Relaxed structures: Fm-3m TiN(100) on Fm-3m LiF(100)

4 cells of TiN(100) on 5 of LiF(100), with [01-1] along [01-3]; the film is strained by +4.8% and +4.8% in the plane and −1.8% along its normal. The learned potential PET-MAD placed the film on the substrate, for up to three pairs of terminations. DFT then relaxed up to 6 Å on each side of the interface, with the rest of the substrate held and the rest of the film rigid, and the same atoms of each slab alone.

The interface (45 F, 45 Li, 24 N and 24 Ti atoms), relaxed in r2SCAN+rVV10:
138
Lattice="2.8046 5.6093 0 -5.6093 2.8046 0 0 0 43.2" pbc="T T F"
F -1.398 1.402 7.158
Li -2.803 2.803 7.241
Li 0.001 2.803 7.241
F -4.202 4.207 7.158
F -1.398 4.207 7.158
F 1.407 4.207 7.158
Li -2.803 5.607 7.241
Li 0.001 5.607 7.241
F -1.398 7.011 7.158
Li -2.803 8.412 7.241
Li -1.398 1.404 9.174
F -5.607 2.804 9.185
F -2.802 2.804 9.185
F 0.003 2.804 9.185
Li -4.203 4.209 9.174
Li -1.398 4.209 9.174
Li 1.407 4.209 9.174
F -2.802 5.609 9.185
F 0.003 5.609 9.185
Li -1.398 7.013 9.174
Li 0 0 11.174
F -1.402 1.402 11.174
Li -2.805 2.805 11.174
Li 0 2.805 11.174
F -4.207 4.207 11.174
F -1.402 4.207 11.174
F 1.402 4.207 11.174
Li -2.805 5.609 11.174
Li 0 5.609 11.174
F -1.402 7.012 11.174
F 0 0 13.157
Li -1.402 1.402 13.157
F -2.805 2.805 13.157
F 0 2.805 13.157
Li -4.207 4.207 13.157
Li -1.402 4.207 13.157
Li 1.402 4.207 13.157
F -2.805 5.609 13.157
F 0 5.609 13.157
Li -1.402 7.012 13.157
Li 0 0 15.14
F -1.402 1.402 15.14
Li -2.805 2.805 15.14
Li 0 2.805 15.14
F -4.207 4.207 15.14
F -1.402 4.207 15.14
F 1.402 4.207 15.14
Li -2.805 5.609 15.14
Li 0 5.609 15.14
F -1.402 7.012 15.14
F 0 0 17.123
Li -1.402 1.402 17.123
F -2.805 2.805 17.123
F 0 2.805 17.123
Li -4.207 4.207 17.123
Li -1.402 4.207 17.123
Li 1.402 4.207 17.123
F -2.805 5.609 17.123
F 0 5.609 17.123
Li -1.402 7.012 17.123
Li 0.004 0.016 19.119
F -1.412 1.396 19.117
Li -2.804 2.804 19.113
Li -0.002 2.788 19.119
F -4.197 4.213 19.117
F -1.396 4.197 19.117
F 1.403 4.207 19.126
Li -2.788 5.606 19.119
Li -0.016 5.612 19.119
F -1.408 7.021 19.117
F 0.008 0.046 21.115
Li -1.452 1.408 21.135
F -2.803 2.804 21.12
F -0.007 2.758 21.115
Li -4.155 4.2 21.135
Li -1.408 4.155 21.134
Li 1.403 4.207 21.06
F -2.758 5.601 21.115
F -0.045 5.617 21.115
Li -1.395 7.063 21.136
F 1.403 4.207 22.906
Li 0.112 2.778 23.053
Li -0.027 5.499 23.055
Li 2.697 5.635 23.055
Li -2.78 5.72 23.054
F -1.529 1.281 23.23
F -1.281 4.077 23.229
F -4.078 4.324 23.225
F -1.52 7.137 23.226
Li -2.803 2.803 23.476
N 0.006 1.398 25.715
N -2.8 2.802 25.682
N 1.409 4.204 25.71
N -1.398 5.606 25.715
Ti -0.754 3.663 25.827
Ti -3.659 4.846 25.829
Ti 0.867 6.367 25.826
Ti -2.042 7.55 25.829
Ti 0.003 1.401 27.817
Ti -2.796 2.799 27.8
N -0.701 3.521 27.785
Ti 1.405 4.205 27.802
N -3.519 4.899 27.785
Ti -1.394 5.605 27.817
N 0.725 6.312 27.785
N -2.093 7.691 27.785
N 0.006 1.398 29.891
N -2.799 2.801 29.886
Ti -0.71 3.528 29.855
N 1.409 4.203 29.89
Ti -3.526 4.889 29.856
N -1.397 5.606 29.891
Ti 0.733 6.322 29.856
Ti -2.083 7.682 29.856
N -0.693 3.501 31.937
N -3.498 4.903 31.937
N 0.709 6.306 31.937
N -2.095 7.708 31.937
Ti 0.004 1.399 31.955
Ti -2.801 2.801 31.955
Ti 1.406 4.204 31.955
Ti -1.399 5.606 31.955
N 0.008 1.397 34.031
N -2.797 2.799 34.031
Ti -0.695 3.501 34.011
N 1.41 4.202 34.031
Ti -3.499 4.904 34.011
N -1.395 5.604 34.031
Ti 0.707 6.306 34.011
Ti -2.097 7.708 34.011
Ti 0.008 1.397 35.969
Ti -2.797 2.799 35.969
Ti 1.41 4.201 35.969
Ti -1.395 5.604 35.969
N -0.692 3.502 36.111
N -3.497 4.905 36.111
N 0.71 6.307 36.111
N -2.095 7.709 36.111

The strained slab of Fm-3m TiN(100) alone (24 N and 24 Ti atoms), relaxed in r2SCAN+rVV10:
48
Lattice="2.8046 5.6093 0 -5.6093 2.8046 0 0 0 24" pbc="T T F"
N 0.009 1.401 6.791
N -2.796 2.803 6.791
N 1.411 4.205 6.791
N -1.394 5.608 6.791
Ti -0.693 3.503 6.93
Ti -3.497 4.906 6.93
Ti 0.71 6.308 6.93
Ti -2.095 7.71 6.93
Ti 0.008 1.401 8.901
Ti -2.796 2.803 8.901
N -0.693 3.504 8.871
Ti 1.411 4.205 8.901
N -3.497 4.906 8.871
Ti -1.394 5.607 8.901
N 0.71 6.308 8.871
N -2.095 7.711 8.871
Ti -0.693 3.504 10.949
Ti -3.497 4.906 10.949
Ti 0.71 6.309 10.949
Ti -2.095 7.711 10.949
N 0.009 1.4 10.981
N -2.796 2.803 10.981
N 1.411 4.205 10.981
N -1.393 5.607 10.981
Ti 0.007 1.402 13.045
Ti -2.798 2.804 13.045
N -0.69 3.503 13.027
Ti 1.409 4.206 13.045
N -3.494 4.906 13.027
Ti -1.396 5.609 13.045
N 0.712 6.308 13.027
N -2.092 7.71 13.027
N 0.011 1.4 15.121
N -2.794 2.802 15.121
Ti -0.692 3.504 15.102
N 1.413 4.204 15.121
Ti -3.496 4.906 15.102
N -1.391 5.606 15.121
Ti 0.71 6.309 15.102
Ti -2.094 7.711 15.102
Ti 0.011 1.399 17.059
Ti -2.794 2.802 17.059
Ti 1.413 4.204 17.059
Ti -1.392 5.606 17.059
N -0.689 3.505 17.201
N -3.494 4.907 17.201
N 0.713 6.31 17.201
N -2.092 7.712 17.201
